Relaxed structures from a DFT study of one N2 molecule in amorphous SiOCN with 11% H (modelled as Si40O40N18C10H14)

They can include metastable forms, forms that only their symmetry keeps from distorting, and reference structures, such as a clean host or a free molecule. Many lattices were held, and may come from another functional. Learned potentials proposed many of the starting structures, and made any amorphous part.

A cell of the film with one added N2 (10 C, 14 H, 20 N, 40 O and 40 Si atoms), relaxed in r2SCAN+rVV10:
124
Lattice="11.5978 0.2171 0.1081 0.2184 11.4868 0.0479 0.108 0.0469 11.7764" pbc="T T T"
O 9.175 3.053 0.117
Si 4.701 10.039 0.145
Si 2.885 4.263 0.169
Si 7.198 6.715 0.24
N 6.408 10.636 0.156
O 1.508 5.128 0.375
Si 4.395 6.963 0.361
O 4.78 1.917 0.676
N 8.319 5.527 0.763
O 11.505 2.353 0.928
Si 6.091 2.782 1.064
O 5.856 6.903 1.161
O 3.056 7.161 1.201
O 7.149 1.562 1.371
Si 0.531 5.571 1.62
O 4.052 9.756 1.614
Si 7.112 11.438 1.586
O 3.2 3.734 1.673
O 11.714 7.371 1.768
N 10.841 4.676 2.014
O 8.61 10.888 2.06
Si 9.17 5.103 2.18
O 5.798 3.832 2.295
Si 11.368 3.067 2.429
O 8.387 3.794 2.777
Si 2.78 6.875 2.763
O 10.83 9.457 2.852
O 6.122 11.243 2.871
Si 0.365 8.097 3.005
O 1.232 2.792 3.051
Si 2.421 3.922 3.078
C 1.602 5.516 3.092
O 8.16 8.599 3.053
Si 9.247 9.831 3.116
O 9.241 6.316 3.247
N 2.101 8.433 3.212
Si 3.516 9.52 3.162
O 4.619 1.95 3.327
O 4.247 6.432 3.277
H 2.476 0.384 3.42
O 10.357 2.441 3.548
H 5.862 9.207 3.521
Si 5.075 3.45 3.715
Si 4.842 0.463 3.863
Si 8.226 7.286 4.031
C 3.377 11.165 3.957
Si 8.887 2.975 4.102
C 5.023 8.845 4.121
N 3.586 4.063 4.327
N 6.838 6.357 4.436
Si 5.237 7.061 4.406
H 7.994 0.651 4.468
O 11.639 7.436 4.505
Si 0.778 5.763 4.694
O 9.365 10.33 4.681
C 8.129 1.57 5.033
N 6.146 3.581 5.043
H 3.061 11.051 5.001
H 5.089 9.373 5.083
O 5.525 0.735 5.327
N 8.748 4.254 5.299
O 11.386 4.789 5.321
O 8.837 7.913 5.387
Si 7.168 4.945 5.513
Si 3.495 5.089 5.741
H 8.925 1.341 5.759
Si 6.484 1.998 5.792
O 1.977 5.706 5.819
N 4.527 6.481 5.86
Si 9.382 9.332 5.975
Si 10.073 4.614 6.273
H 11.796 8.712 6.405
O 9.766 6.058 6.875
O 6.489 8.12 6.918
O 3.987 4.18 7.003
C 10.876 8.841 6.977
O 8.317 9.923 7.081
Si 5.53 6.821 7.198
N 6.1 2.336 7.437
O 10.156 3.454 7.442
C 6.7 5.359 7.352
Si 5.47 3.956 7.694
Si 10.314 7.256 7.831
H 11.056 9.58 7.772
Si 7.535 8.806 7.984
O 4.729 7.305 8.552
N 11.456 6.363 8.792
C 8.744 7.626 8.77
Si 6.644 1.646 8.933
Si 9.496 3.205 8.936
Si 7.808 5.965 8.902
H 0.763 6.566 8.892
O 8.069 2.444 9.071
H 11.557 2.152 9.322
O 5.115 4.138 9.255
O 7.363 11.634 9.254
N 6.59 9.251 9.367
C 9.035 4.828 9.722
Si 5.592 7.922 9.825
H 9.766 10.612 9.756
O 5.344 1.701 9.906
N 10.701 2.304 9.852
H 2.743 3.104 9.949
Si 10.609 5.748 10.169
C 6.595 6.371 10.312
Si 7.374 10.448 10.383
Si 9.203 8.236 10.533
N 1.377 8.564 10.526
Si 5.598 4.863 10.607
C 9.238 10.084 10.554
N 3.004 2.886 10.912
Si 4.193 1.586 11.05
O 11.337 4.572 11.027
O 10.352 7.147 11.021
H 2.916 11.236 11.129
N 4.677 8.466 11.16
N 3.919 11.402 11.177
N 1.218 9.324 11.322
Si 10.839 3.04 11.404
Si 8.302 4.288 11.376
N 4.221 5.425 11.446
N 6.663 3.775 11.469
H 9.612 10.442 11.522
O 8.096 8.149 11.766

A cell of the film with one added N2 (10 C, 14 H, 20 N, 40 O and 40 Si atoms), relaxed in r2SCAN+rVV10:
124
Lattice="11.5978 0.2171 0.1081 0.2184 11.4868 0.0479 0.108 0.0469 11.7764" pbc="T T T"
O 9.171 3.047 0.119
Si 4.697 10.027 0.145
Si 2.881 4.252 0.169
Si 7.194 6.708 0.239
N 6.405 10.626 0.158
O 1.504 5.116 0.377
Si 4.387 6.955 0.358
O 4.777 1.901 0.672
N 8.313 5.519 0.764
O 11.5 2.346 0.929
Si 6.086 2.772 1.062
O 5.849 6.898 1.157
O 3.05 7.151 1.201
O 7.145 1.553 1.371
Si 0.528 5.566 1.62
O 4.058 9.741 1.617
Si 7.11 11.429 1.587
O 3.197 3.723 1.673
O 11.713 7.366 1.768
N 10.838 4.671 2.015
O 8.609 10.882 2.061
Si 9.166 5.097 2.18
O 5.794 3.826 2.29
Si 11.364 3.062 2.429
O 8.383 3.787 2.777
Si 2.777 6.869 2.764
O 10.829 9.453 2.854
O 6.122 11.235 2.873
Si 0.364 8.09 3.005
O 1.228 2.785 3.051
Si 2.418 3.915 3.077
C 1.599 5.508 3.092
O 8.159 8.594 3.054
Si 9.246 9.825 3.117
O 9.237 6.31 3.247
N 2.099 8.427 3.215
Si 3.516 9.513 3.163
O 4.623 1.945 3.323
O 4.245 6.428 3.279
H 2.479 0.381 3.386
O 10.354 2.434 3.548
H 5.86 9.212 3.541
Si 5.073 3.446 3.712
Si 4.839 0.457 3.86
C 3.371 11.166 3.941
Si 8.223 7.28 4.032
Si 8.883 2.968 4.102
C 5.017 8.842 4.132
N 3.583 4.056 4.326
N 6.834 6.352 4.437
Si 5.234 7.057 4.408
H 7.985 0.645 4.461
O 11.637 7.429 4.505
Si 0.775 5.756 4.693
O 9.364 10.324 4.683
C 8.122 1.562 5.029
N 6.143 3.576 5.041
H 3.043 11.065 4.981
H 5.068 9.364 5.098
O 5.515 0.729 5.327
N 8.745 4.247 5.299
O 11.384 4.782 5.323
O 8.836 7.907 5.388
Si 7.166 4.939 5.513
Si 3.493 5.082 5.74
H 8.917 1.329 5.755
Si 6.478 1.991 5.79
O 1.975 5.7 5.82
N 4.524 6.474 5.861
Si 9.38 9.325 5.977
Si 10.07 4.607 6.274
H 11.793 8.702 6.401
O 9.763 6.051 6.874
O 6.488 8.111 6.92
O 3.983 4.173 7.003
C 10.876 8.834 6.978
O 8.316 9.915 7.084
Si 5.529 6.813 7.198
N 6.096 2.329 7.435
O 10.151 3.447 7.443
C 6.698 5.351 7.351
N 3.415 9.919 7.45
Si 5.467 3.949 7.693
Si 10.312 7.25 7.831
H 11.061 9.572 7.771
Si 7.533 8.798 7.985
N 2.692 10.168 8.257
O 4.726 7.292 8.553
N 11.452 6.353 8.793
C 8.743 7.619 8.772
Si 6.638 1.639 8.931
Si 9.491 3.197 8.937
Si 7.805 5.958 8.903
H 0.773 6.532 8.876
O 8.063 2.438 9.071
H 11.548 2.135 9.323
O 5.111 4.131 9.254
O 7.355 11.628 9.255
N 6.585 9.243 9.366
C 9.032 4.821 9.724
Si 5.591 7.912 9.826
H 9.761 10.604 9.754
O 5.331 1.693 9.897
N 10.694 2.296 9.853
H 2.741 3.097 9.948
Si 10.605 5.741 10.172
C 6.592 6.362 10.313
Si 7.369 10.441 10.384
Si 9.204 8.23 10.536
Si 5.594 4.854 10.607
C 9.233 10.078 10.553
N 2.999 2.876 10.911
Si 4.186 1.574 11.047
O 11.333 4.564 11.028
O 10.352 7.142 11.021
H 2.928 11.194 11.035
N 4.667 8.457 11.154
N 3.92 11.387 11.171
Si 10.835 3.032 11.405
Si 8.297 4.28 11.377
N 4.216 5.416 11.444
N 6.658 3.764 11.467
H 9.606 10.438 11.519
O 8.094 8.141 11.766

A cell of the film with one added N2 (10 C, 14 H, 20 N, 40 O and 40 Si atoms), relaxed in r2SCAN+rVV10:
124
Lattice="11.5978 0.2171 0.1081 0.2184 11.4868 0.0479 0.108 0.0469 11.7764" pbc="T T T"
O 9.175 3.054 0.123
Si 4.7 10.036 0.148
Si 2.885 4.261 0.175
Si 7.198 6.716 0.244
N 6.407 10.634 0.16
O 1.507 5.125 0.381
Si 4.391 6.963 0.363
O 4.778 1.914 0.681
N 8.317 5.528 0.769
O 11.504 2.353 0.932
Si 6.09 2.781 1.068
O 5.854 6.906 1.162
O 3.054 7.16 1.206
O 7.148 1.561 1.375
Si 0.531 5.573 1.623
O 4.053 9.754 1.617
Si 7.112 11.437 1.59
O 3.2 3.733 1.678
O 11.715 7.373 1.771
N 10.841 4.678 2.018
O 8.61 10.889 2.065
Si 9.17 5.103 2.185
O 5.798 3.833 2.297
Si 11.367 3.069 2.433
O 8.387 3.794 2.781
Si 2.779 6.875 2.767
O 10.832 9.461 2.856
O 6.121 11.243 2.874
Si 0.366 8.098 3.009
O 1.231 2.792 3.055
Si 2.42 3.923 3.082
C 1.601 5.516 3.096
O 8.163 8.599 3.056
Si 9.248 9.832 3.12
N 2.101 8.434 3.218
Si 3.516 9.52 3.164
O 4.619 1.953 3.328
O 9.241 6.315 3.254
O 4.247 6.433 3.282
H 2.48 0.385 3.392
H 5.861 9.193 3.502
O 10.357 2.441 3.552
Si 5.074 3.453 3.718
Si 4.839 0.465 3.862
C 3.373 11.17 3.946
Si 8.226 7.287 4.036
Si 8.886 2.974 4.106
C 5.027 8.846 4.119
N 3.585 4.065 4.331
N 6.837 6.358 4.44
Si 5.237 7.062 4.41
H 7.991 0.65 4.472
O 11.637 7.437 4.508
Si 0.777 5.764 4.698
O 9.365 10.33 4.685
C 8.126 1.57 5.036
N 6.145 3.583 5.046
H 3.039 11.066 4.984
H 5.113 9.386 5.072
O 5.52 0.737 5.327
N 8.747 4.253 5.303
O 11.385 4.789 5.326
O 8.835 7.915 5.392
Si 7.168 4.945 5.517
Si 3.494 5.091 5.745
H 8.921 1.341 5.763
Si 6.481 1.999 5.795
O 1.976 5.707 5.824
N 4.526 6.483 5.865
Si 9.383 9.332 5.979
Si 10.072 4.614 6.277
H 11.797 8.713 6.407
O 9.763 6.059 6.876
O 6.488 8.123 6.923
O 3.986 4.182 7.007
C 10.878 8.841 6.98
O 8.318 9.923 7.087
Si 5.531 6.822 7.202
N 6.098 2.337 7.44
O 10.154 3.455 7.447
C 6.7 5.36 7.355
N 3.474 10.216 7.493
Si 5.469 3.957 7.698
Si 10.315 7.256 7.832
H 11.059 9.578 7.774
N 4.277 10.907 7.834
Si 7.538 8.805 7.989
O 4.73 7.303 8.558
N 11.454 6.359 8.794
C 8.747 7.625 8.775
Si 6.64 1.643 8.935
Si 9.493 3.203 8.941
Si 7.809 5.965 8.907
H 0.782 6.527 8.864
O 8.066 2.442 9.073
H 11.553 2.148 9.327
O 5.114 4.14 9.259
O 7.358 11.632 9.257
N 6.594 9.246 9.375
C 9.035 4.828 9.728
Si 5.595 7.918 9.831
H 9.764 10.613 9.758
O 5.344 1.705 9.912
N 10.698 2.303 9.857
H 2.742 3.105 9.954
Si 10.61 5.748 10.174
C 6.596 6.37 10.317
Si 7.374 10.448 10.388
Si 9.207 8.237 10.539
Si 5.598 4.862 10.612
C 9.238 10.085 10.558
N 3.003 2.885 10.917
O 11.338 4.572 11.03
O 10.356 7.149 11.024
Si 4.192 1.585 11.053
H 2.92 11.221 11.096
N 4.672 8.465 11.16
N 3.92 11.399 11.178
Si 10.838 3.04 11.409
Si 8.301 4.289 11.382
N 6.662 3.774 11.473
N 4.221 5.424 11.45
H 9.612 10.445 11.524
O 8.098 8.148 11.77

A cell of the film with one added N2 (10 C, 14 H, 20 N, 40 O and 40 Si atoms), relaxed in r2SCAN+rVV10:
124
Lattice="11.5978 0.2171 0.1081 0.2184 11.4868 0.0479 0.108 0.0469 11.7764" pbc="T T T"
O 9.189 3.063 0.142
Si 2.896 4.258 0.185
Si 4.704 10.035 0.155
N 6.412 10.633 0.17
Si 7.203 6.719 0.258
O 1.517 5.115 0.398
Si 4.397 6.963 0.37
O 4.787 1.906 0.69
N 8.319 5.53 0.789
O 11.513 2.35 0.939
Si 6.098 2.774 1.078
O 5.858 6.907 1.173
O 3.061 7.16 1.216
O 7.158 1.557 1.383
Si 0.542 5.569 1.636
O 4.059 9.757 1.627
Si 7.12 11.433 1.598
O 3.221 3.733 1.689
O 11.724 7.368 1.787
N 10.85 4.676 2.024
O 8.618 10.881 2.067
Si 9.18 5.104 2.199
O 5.81 3.821 2.312
Si 11.379 3.066 2.439
O 8.399 3.795 2.8
Si 2.79 6.872 2.776
O 10.84 9.452 2.879
O 6.133 11.242 2.887
Si 0.375 8.09 3.026
O 1.245 2.788 3.055
Si 2.434 3.916 3.09
C 1.616 5.51 3.108
O 8.172 8.591 3.058
Si 9.253 9.827 3.126
N 2.112 8.428 3.233
Si 3.528 9.515 3.175
O 4.62 1.946 3.347
O 9.257 6.311 3.274
O 4.257 6.425 3.291
H 2.478 0.377 3.472
H 5.875 9.192 3.513
O 10.37 2.441 3.563
Si 5.084 3.445 3.731
Si 4.852 0.458 3.88
Si 8.236 7.285 4.047
C 3.391 11.153 3.983
Si 8.902 2.976 4.122
C 5.04 8.839 4.126
N 3.596 4.061 4.344
N 6.848 6.353 4.449
Si 5.248 7.057 4.416
H 8.012 0.654 4.491
O 11.651 7.421 4.524
Si 0.788 5.747 4.703
O 9.357 10.336 4.687
H 3.093 11.018 5.03
C 8.144 1.574 5.056
N 6.157 3.58 5.058
H 5.12 9.373 5.083
O 5.538 0.733 5.342
N 8.76 4.258 5.321
O 11.411 4.749 5.316
O 8.833 7.924 5.403
Si 7.178 4.944 5.528
H 8.938 1.345 5.784
Si 6.495 1.997 5.809
Si 3.507 5.09 5.755
O 1.974 5.683 5.853
N 4.536 6.482 5.872
Si 9.383 9.343 5.985
N 1.753 1.885 6.326
Si 10.093 4.625 6.276
H 11.799 8.732 6.405
O 9.875 6.1 6.833
O 6.503 8.117 6.932
O 3.999 4.186 7.021
C 10.882 8.869 6.981
O 8.321 9.929 7.097
Si 5.543 6.82 7.212
N 1.645 2.062 7.418
C 6.716 5.359 7.366
N 6.102 2.334 7.451
O 10.18 3.49 7.471
Si 5.484 3.957 7.71
H 11.07 9.612 7.767
Si 10.343 7.285 7.851
Si 7.549 8.805 7.997
H 0.651 5.757 8.284
O 4.741 7.3 8.564
C 8.767 7.623 8.782
Si 6.649 1.646 8.947
Si 7.823 5.963 8.928
N 11.48 6.442 8.866
Si 9.501 3.211 8.957
O 8.076 2.446 9.068
H 11.555 2.139 9.34
O 5.128 4.139 9.27
O 7.366 11.635 9.271
N 6.604 9.245 9.38
C 9.043 4.826 9.754
Si 5.6 7.921 9.838
H 9.771 10.611 9.767
O 5.35 1.705 9.919
N 10.698 2.295 9.867
H 2.718 3.081 9.974
Si 10.633 5.753 10.19
C 6.605 6.371 10.329
Si 7.38 10.447 10.398
Si 9.21 8.239 10.55
Si 5.609 4.861 10.624
C 9.243 10.085 10.567
N 3.009 2.88 10.932
O 11.368 4.559 11.016
O 10.34 7.141 11.032
Si 4.198 1.581 11.062
H 2.935 11.208 11.062
N 4.68 8.465 11.169
N 3.929 11.394 11.179
Si 10.848 3.037 11.415
Si 8.309 4.291 11.401
N 6.67 3.771 11.487
N 4.23 5.422 11.46
H 9.618 10.444 11.533
O 8.098 8.154 11.78

A cell of the film with one added N2 (10 C, 14 H, 20 N, 40 O and 40 Si atoms), relaxed in r2SCAN+rVV10:
124
Lattice="11.5978 0.2171 0.1081 0.2184 11.4868 0.0479 0.108 0.0469 11.7764" pbc="T T T"
O 9.165 3.093 0.181
Si 2.875 4.303 0.233
Si 4.69 10.079 0.209
N 6.399 10.676 0.218
Si 7.189 6.755 0.303
O 1.497 5.167 0.439
Si 4.386 7.003 0.424
O 4.769 1.961 0.741
N 8.309 5.567 0.827
O 11.495 2.392 0.993
Si 6.082 2.824 1.129
O 5.847 6.943 1.224
O 3.046 7.201 1.265
O 7.138 1.602 1.436
Si 7.102 11.478 1.649
O 3.19 3.776 1.737
Si 0.521 5.611 1.684
O 4.043 9.794 1.678
O 11.705 7.411 1.83
N 10.831 4.716 2.078
O 8.599 10.928 2.123
Si 9.16 5.142 2.244
O 5.789 3.872 2.361
Si 11.358 3.107 2.493
O 8.378 3.833 2.841
Si 2.769 6.915 2.827
O 10.821 9.499 2.911
O 6.112 11.283 2.933
O 1.224 2.831 3.112
Si 2.411 3.963 3.142
Si 0.355 8.138 3.067
O 8.152 8.638 3.115
C 1.591 5.556 3.156
Si 3.507 9.56 3.225
Si 9.238 9.87 3.178
O 9.231 6.354 3.311
O 4.237 6.472 3.34
N 2.091 8.474 3.275
O 4.608 1.99 3.39
H 2.465 0.424 3.487
O 10.348 2.482 3.613
H 5.853 9.246 3.584
Si 5.064 3.49 3.78
Si 4.832 0.503 3.926
C 3.368 11.204 4.021
Si 8.216 7.325 4.094
Si 8.878 3.014 4.167
C 5.014 8.884 4.185
N 3.575 4.104 4.392
H 7.988 0.688 4.538
N 6.827 6.396 4.499
Si 5.227 7.1 4.469
O 11.628 7.478 4.568
O 9.357 10.368 4.744
Si 0.767 5.805 4.757
C 8.12 1.61 5.099
N 6.135 3.62 5.107
H 5.081 9.414 5.146
H 3.054 11.088 5.066
O 5.515 0.775 5.39
N 8.738 4.293 5.363
O 11.375 4.831 5.385
O 8.827 7.952 5.451
Si 7.158 4.985 5.578
H 8.916 1.386 5.827
Si 3.484 5.13 5.805
Si 6.474 2.038 5.857
O 1.966 5.747 5.883
N 4.517 6.52 5.923
Si 9.372 9.37 6.039
Si 10.063 4.654 6.338
H 11.786 8.749 6.469
O 9.753 6.097 6.94
O 6.478 8.159 6.982
C 10.867 8.879 7.041
O 3.976 4.221 7.068
O 8.306 9.961 7.144
Si 5.52 6.86 7.262
C 6.69 5.398 7.416
N 6.089 2.375 7.501
O 10.145 3.493 7.506
Si 5.459 3.995 7.758
H 11.047 9.617 7.836
Si 10.303 7.295 7.895
Si 7.525 8.845 8.047
O 4.718 7.346 8.616
C 8.734 7.665 8.834
N 11.446 6.4 8.854
Si 6.634 1.685 8.997
Si 9.486 3.243 9
Si 7.798 6.004 8.966
H 0.747 6.611 8.959
O 8.058 2.484 9.135
O 7.135 0.186 9.268
O 5.106 4.176 9.32
H 11.546 2.189 9.387
N 6.579 9.291 9.43
C 9.025 4.867 9.786
H 9.754 10.652 9.817
N 10.69 2.342 9.916
Si 5.582 7.962 9.889
O 5.335 1.738 9.971
H 2.727 3.141 10.015
Si 10.598 5.786 10.231
C 6.585 6.411 10.376
Si 7.363 10.488 10.446
N 1.274 8.724 10.524
Si 9.194 8.275 10.596
C 9.227 10.123 10.616
Si 5.588 4.902 10.671
N 2.994 2.926 10.977
Si 4.184 1.627 11.115
O 11.326 4.611 11.091
O 10.344 7.187 11.081
N 4.665 8.506 11.223
H 2.902 11.288 11.231
N 3.908 11.444 11.247
Si 8.293 4.328 11.44
N 1.277 9.385 11.418
Si 10.829 3.079 11.468
N 6.653 3.815 11.534
N 4.212 5.465 11.51
H 9.6 10.483 11.583
O 8.088 8.189 11.83

A cell of the film with one added N2 (10 C, 14 H, 20 N, 40 O and 40 Si atoms), relaxed in r2SCAN+rVV10:
124
Lattice="11.5978 0.2171 0.1081 0.2184 11.4868 0.0479 0.108 0.0469 11.7764" pbc="T T T"
Si 2.883 4.251 0.121
Si 4.697 10.029 0.093
N 6.405 10.626 0.106
Si 7.196 6.709 0.189
O 1.507 5.116 0.329
Si 4.39 6.954 0.31
O 4.778 1.901 0.625
N 8.316 5.521 0.715
O 11.505 2.346 0.878
Si 6.089 2.769 1.013
O 5.853 6.898 1.108
O 3.054 7.153 1.154
O 7.148 1.551 1.32
Si 7.114 11.426 1.536
O 3.198 3.72 1.624
Si 0.531 5.565 1.572
O 4.051 9.751 1.565
O 11.717 7.365 1.722
N 10.841 4.669 1.964
O 8.613 10.878 2.007
Si 9.169 5.095 2.13
O 5.795 3.818 2.245
Si 11.367 3.06 2.378
O 8.386 3.786 2.726
Si 2.78 6.864 2.715
O 10.833 9.452 2.809
O 6.129 11.231 2.824
O 1.23 2.781 3.005
Si 2.419 3.911 3.029
C 1.601 5.505 3.044
Si 0.367 8.089 2.96
O 8.164 8.589 3
Si 3.521 9.508 3.112
Si 9.248 9.823 3.065
O 9.243 6.306 3.199
O 4.247 6.416 3.227
N 2.104 8.423 3.168
O 4.619 1.936 3.278
H 2.47 0.368 3.418
O 10.356 2.435 3.498
H 5.867 9.181 3.45
Si 5.073 3.437 3.665
Si 4.849 0.45 3.816
C 3.389 11.146 3.923
Si 8.227 7.277 3.98
Si 8.886 2.969 4.052
C 5.032 8.83 4.062
N 3.584 4.049 4.279
H 8.001 0.642 4.427
N 6.839 6.346 4.384
Si 5.238 7.047 4.353
O 11.64 7.426 4.459
Si 0.778 5.753 4.646
O 9.356 10.323 4.63
C 8.132 1.565 4.987
N 6.146 3.572 4.992
H 5.112 9.364 5.019
H 3.1 11.006 4.972
N 8.747 4.248 5.247
O 5.531 0.725 5.279
O 11.387 4.778 5.275
O 8.834 7.907 5.337
Si 7.167 4.936 5.463
N 0.242 0.328 5.611
H 8.928 1.342 5.716
Si 6.486 1.99 5.744
Si 3.495 5.078 5.691
O 1.977 5.695 5.772
N 4.527 6.47 5.808
Si 9.377 9.326 5.924
Si 10.07 4.609 6.223
H 11.792 8.711 6.352
N 0.44 0.768 6.613
O 9.765 6.054 6.821
O 6.489 8.11 6.868
C 10.873 8.837 6.926
O 3.987 4.171 6.954
O 8.313 9.915 7.032
Si 5.53 6.811 7.147
C 6.7 5.35 7.302
N 6.1 2.328 7.388
O 10.146 3.45 7.393
Si 5.47 3.948 7.645
H 11.051 9.575 7.721
Si 10.313 7.251 7.78
Si 7.534 8.798 7.935
O 4.726 7.295 8.5
N 11.452 6.356 8.742
C 8.744 7.618 8.721
H 0.78 6.523 8.816
Si 6.642 1.638 8.884
Si 9.493 3.197 8.889
Si 7.807 5.958 8.854
O 8.066 2.437 9.024
O 5.113 4.131 9.206
O 7.357 11.625 9.203
H 11.544 2.118 9.266
N 6.587 9.242 9.317
C 9.034 4.822 9.675
H 9.761 10.606 9.702
N 10.698 2.296 9.802
Si 5.589 7.913 9.775
O 5.342 1.696 9.856
H 2.734 3.092 9.901
Si 10.608 5.742 10.122
C 6.593 6.363 10.263
Si 7.37 10.44 10.333
Si 9.206 8.23 10.485
C 9.235 10.078 10.502
Si 5.597 4.854 10.559
N 3.001 2.875 10.863
Si 4.19 1.575 10.998
O 11.337 4.565 10.976
O 10.354 7.143 10.971
H 2.924 11.204 11.011
N 4.669 8.457 11.107
N 3.92 11.388 11.118
Si 8.301 4.281 11.328
Si 10.839 3.033 11.353
N 6.661 3.766 11.421
N 4.219 5.415 11.397
H 9.608 10.439 11.468
O 8.096 8.142 11.715
O 9.284 3.095 11.845

A cell of the film with one added N2 (10 C, 14 H, 20 N, 40 O and 40 Si atoms), relaxed in r2SCAN+rVV10:
124
Lattice="11.5815 -0.0167 -0.0418 -0.0167 11.3919 0.1708 -0.0417 0.1703 11.4235" pbc="T T T"
Si 0.803 3.097 0.298
Si 3.905 7.58 0.273
Si 6.077 5.612 0.431
O 5.459 7.099 0.453
N 6.764 2.422 0.738
Si 4.008 10.449 0.657
O 5.381 11.364 0.758
Si 5.274 1.576 0.954
Si 11.049 5.589 1.004
O 0.927 6.28 1.017
N 1.985 2.108 1.052
N 11.372 3.901 1.349
N 2.997 4.666 1.705
N 3.082 7.48 1.78
Si 7.234 3.536 2.03
O 8.838 3.631 1.951
N 6.427 5.074 2.008
Si 2.093 6.104 2.181
Si 2.864 2.977 2.303
N 10.3 6.416 2.294
H 9.281 6.46 2.307
N 3.694 10.141 2.305
H 6.184 8.214 2.414
H 11.174 1.122 2.586
Si 10.302 3.277 2.567
C 4.404 1.794 2.73
Si 3.8 8.501 2.917
N 10.545 1.685 3.164
C 5.517 7.842 3.205
Si 3.645 0.09 3.254
Si 6 6.007 3.418
O 6.922 2.971 3.505
O 1.95 3.175 3.64
O 10.456 4.278 3.83
Si 10.945 5.841 3.786
O 2.156 0.385 3.901
C 1.296 5.967 3.917
O 4.894 5.009 4.138
H 5.922 8.299 4.118
Si 5.732 2.175 4.258
N 2.851 8.474 4.31
H 7.905 7.187 4.35
O 6.428 0.743 4.59
H 8.11 5.441 4.593
C 7.384 6.259 4.604
Si 10.24 0.927 4.685
O 4.321 10.749 4.75
Si 1.718 4.313 4.798
O 8.942 11.32 4.878
O 10.205 6.484 5.064
Si 1.789 7.383 5.059
O -0.008 0.171 5.263
Si 1.593 0.136 5.418
Si 3.493 9.551 5.459
H 11.052 3.601 5.577
O 0.459 8.152 5.606
O 3.054 4.301 5.725
Si 4.633 4.546 5.69
Si 7.5 11.362 5.679
N 5.46 2.968 5.849
O 9.81 1.956 5.861
N 7.188 9.709 5.915
C 0.444 3.845 6.021
H 6.2 9.459 6.007
O 2.17 10.127 6.181
Si 10.736 7.462 6.256
O 4.569 8.73 6.337
H 0.861 2.903 6.414
Si 6.798 6.245 6.361
O 2.594 6.985 6.442
O 2.209 1.115 6.575
N 5.092 5.985 6.614
O 9.622 8.587 6.583
O 7.389 4.816 6.824
Si 4.072 7.314 7.066
Si 8.106 8.86 7.082
C 7.489 0.854 7.209
O 7.305 7.461 7.311
Si 9.22 1.709 7.357
Si 5.955 2.088 7.386
Si 0.299 4.785 7.583
C 11.082 6.42 7.721
O 4.571 1.325 7.809
O 8.975 3.18 7.894
Si 3.008 0.855 8.006
O 1.842 4.929 8.085
Si 7.785 4.186 8.231
H 10.106 6.266 8.194
O 10.493 1.187 8.337
H 0.123 6.976 8.49
O 8.212 9.732 8.466
N 4.08 7.971 8.643
O 11.367 3.654 8.657
O 3.202 10.692 8.689
O 3.902 3.851 8.808
Si 7.235 11.01 8.849
C 6.515 3.099 9.041
O 8.525 5.398 9.011
Si 2.304 3.754 9.08
O 5.748 10.315 9.051
C 1.948 1.886 9.189
Si 0.033 2.123 9.183
H 3.661 7.337 9.327
Si 4.285 9.583 9.274
Si 4.992 3.515 9.961
N 0.642 9.156 10.059
H 8.988 0.426 10.155
C 7.892 0.529 10.227
N 0.097 10.085 10.335
Si 7.519 2.357 10.553
Si 8.792 5.086 10.565
O 8.757 3.45 10.701
N 1.885 4.218 10.693
O 11.399 2.248 10.763
O 3.045 6.626 10.856
Si 2.693 1.655 10.973
N 4.306 2.262 10.982
N 4.889 4.836 11.024
N 4.031 9.297 11.001
O 10.153 5.799 11.051
O 7.514 5.787 11.227
H 7.585 11.364 11.298
Si 3.188 5.079 11.421
O 2.749 11.47 11.444
